Relaxed structures: Fm-3m Ag(111) on C2/m Hf2Te(001)

12 cells of Ag(111) on 3 of Hf2Te(001), with [2-31] along [1-10]; the film is strained by +2.8% and −4.6% in the plane and +0.9% along its normal. The learned potential PET-MAD placed the film on the substrate, for up to three pairs of terminations. DFT then relaxed up to 6 Å on each side of the interface, with the rest of the substrate held and the rest of the film rigid, and the same atoms of each slab alone.

The interface (Ag60Hf48Te24), relaxed in r2SCAN+rVV10:
132
Lattice="1.8674 7.5784 0 -11.2041 0 0 0 0 43.2" pbc="T T F"
Te -7.469 2.062 6.828
Te -3.734 2.062 6.828
Te 0 2.062 6.828
Hf -9.339 4.18 7.224
Hf -5.604 4.18 7.224
Hf -1.869 4.18 7.224
Te -7.468 6.34 7.51
Te -3.733 6.34 7.51
Te 0.002 6.34 7.51
Hf -9.337 1.331 9.042
Hf -5.602 1.331 9.042
Hf -1.867 1.331 9.042
Hf -7.47 3.804 9.486
Hf -3.736 3.804 9.486
Hf -0.001 3.804 9.486
Hf -9.337 6.261 9.841
Hf -5.602 6.261 9.841
Hf -1.867 6.261 9.841
Hf -7.469 1.228 11.399
Hf -3.735 1.228 11.399
Hf 0 1.228 11.399
Hf -9.337 3.679 11.8
Hf -5.602 3.679 11.8
Hf -1.867 3.679 11.8
Hf -7.469 6.121 12.207
Hf -3.735 6.121 12.207
Hf 0 6.121 12.207
Te -9.337 1.16 13.66
Te -5.602 1.16 13.66
Te -1.867 1.16 13.66
Te -9.337 5.481 14.348
Te -5.602 5.481 14.348
Te -1.867 5.481 14.348
Hf -7.469 3.266 14.373
Hf -3.735 3.266 14.373
Hf 0 3.266 14.373
Te -7.469 1.948 16.944
Te -3.735 1.948 16.944
Te 0 1.948 16.944
Hf -9.337 4.164 16.919
Hf -5.602 4.164 16.919
Hf -1.867 4.164 16.919
Te -7.469 6.27 17.632
Te -3.735 6.27 17.632
Te 0 6.27 17.632
Hf -9.337 1.309 19.085
Hf -5.602 1.309 19.085
Hf -1.867 1.309 19.085
Hf -7.469 3.751 19.492
Hf -3.735 3.751 19.492
Hf 0 3.751 19.492
Hf -9.337 6.202 19.893
Hf -5.602 6.202 19.893
Hf -1.867 6.202 19.893
Hf -3.739 1.237 21.442
Hf -7.469 1.242 21.451
Hf -0.003 1.245 21.458
Hf -9.339 3.658 21.861
Hf -5.606 3.654 21.861
Hf -1.883 3.656 21.865
Hf -7.479 6.14 22.216
Hf -3.729 6.135 22.212
Hf 0.005 6.123 22.216
Te -5.593 1.135 23.701
Te -1.881 1.149 23.698
Te -9.337 1.183 23.717
Te -5.6 5.537 24.333
Hf -7.387 3.243 24.432
Hf -3.764 3.246 24.424
Hf -0.043 3.234 24.437
Te -9.329 5.449 24.363
Te -1.875 5.494 24.355
Ag -9.825 1.721 26.775
Ag -1.42 1.716 26.769
Ag -7.033 1.671 26.948
Ag -4.223 1.665 26.934
Ag -5.496 4.121 26.898
Ag -8.302 4.19 27.044
Ag -2.67 4.174 27.007
Ag -6.691 6.75 27
Ag -3.909 6.729 27.007
Ag -9.496 6.795 26.988
Ag -1.108 6.757 26.989
Ag 0.126 4.207 27.13
Ag -10.017 0.088 29.304
Ag -7.222 0.079 29.343
Ag -4.43 0.084 29.335
Ag -1.626 0.094 29.294
Ag -8.505 2.583 29.34
Ag -5.692 2.603 29.345
Ag -2.885 2.587 29.338
Ag -0.095 2.562 29.338
Ag -6.926 5.121 29.331
Ag -4.133 5.104 29.317
Ag -9.723 5.147 29.387
Ag -1.329 5.13 29.377
Ag -8.673 0.975 31.691
Ag -5.872 0.975 31.691
Ag -3.071 0.975 31.691
Ag -0.27 0.975 31.691
Ag -9.918 3.501 31.691
Ag -7.117 3.501 31.691
Ag -4.316 3.501 31.691
Ag -1.515 3.501 31.691
Ag -8.362 6.027 31.691
Ag -5.561 6.027 31.691
Ag -2.76 6.027 31.691
Ag 0.041 6.027 31.691
Ag -10.099 1.87 34.048
Ag -7.298 1.87 34.048
Ag -4.497 1.87 34.048
Ag -1.696 1.87 34.048
Ag -8.543 4.396 34.048
Ag -5.742 4.396 34.048
Ag -2.941 4.396 34.048
Ag -0.139 4.396 34.048
Ag -6.987 6.922 34.048
Ag -4.185 6.922 34.048
Ag -1.384 6.922 34.048
Ag 1.417 6.922 34.048
Ag -10.266 0.232 36.432
Ag -7.465 0.232 36.432
Ag -4.664 0.232 36.432
Ag -1.863 0.232 36.432
Ag -8.71 2.758 36.432
Ag -5.909 2.758 36.432
Ag -3.108 2.758 36.432
Ag -0.306 2.758 36.432
Ag -7.153 5.284 36.432
Ag -4.352 5.284 36.432
Ag -1.551 5.284 36.432
Ag 1.25 5.284 36.432

The strained slab of Fm-3m Ag(111) alone (Ag60), relaxed in r2SCAN+rVV10:
60
Lattice="1.8674 7.5784 0 -11.2041 0 0 0 0 23.04" pbc="T T F"
Ag -9.848 1.703 6.811
Ag -7.047 1.703 6.812
Ag -4.246 1.703 6.811
Ag -1.445 1.702 6.812
Ag -8.291 4.229 6.811
Ag -5.491 4.229 6.812
Ag -2.689 4.229 6.812
Ag 0.111 4.228 6.811
Ag -9.537 6.754 6.812
Ag -6.736 6.756 6.811
Ag -3.936 6.755 6.811
Ag -1.135 6.755 6.812
Ag -10.033 0.076 9.167
Ag -7.232 0.076 9.167
Ag -4.431 0.076 9.167
Ag -1.629 0.076 9.168
Ag -8.476 2.602 9.168
Ag -5.675 2.602 9.168
Ag -2.874 2.602 9.168
Ag -0.073 2.602 9.168
Ag -9.721 5.128 9.167
Ag -6.92 5.129 9.168
Ag -4.119 5.128 9.168
Ag -1.318 5.128 9.168
Ag -8.659 0.978 11.521
Ag -5.858 0.978 11.521
Ag -3.057 0.978 11.521
Ag -0.256 0.978 11.521
Ag -9.904 3.504 11.521
Ag -7.103 3.504 11.521
Ag -4.302 3.504 11.521
Ag -1.501 3.504 11.521
Ag -8.348 6.03 11.521
Ag -5.547 6.03 11.521
Ag -2.746 6.03 11.521
Ag 0.055 6.03 11.521
Ag -10.085 1.873 13.878
Ag -7.284 1.873 13.878
Ag -4.483 1.873 13.878
Ag -1.681 1.873 13.878
Ag -8.528 4.399 13.878
Ag -5.728 4.399 13.878
Ag -2.926 4.399 13.878
Ag -0.125 4.399 13.878
Ag -6.972 6.925 13.878
Ag -4.171 6.925 13.878
Ag -1.37 6.925 13.878
Ag 1.431 6.925 13.878
Ag -10.252 0.235 16.262
Ag -7.45 0.235 16.262
Ag -4.649 0.235 16.262
Ag -1.849 0.235 16.262
Ag -8.695 2.761 16.262
Ag -5.894 2.761 16.262
Ag -3.093 2.761 16.262
Ag -0.292 2.761 16.262
Ag -7.139 5.287 16.262
Ag -4.338 5.287 16.262
Ag -1.537 5.287 16.262
Ag 1.264 5.287 16.262
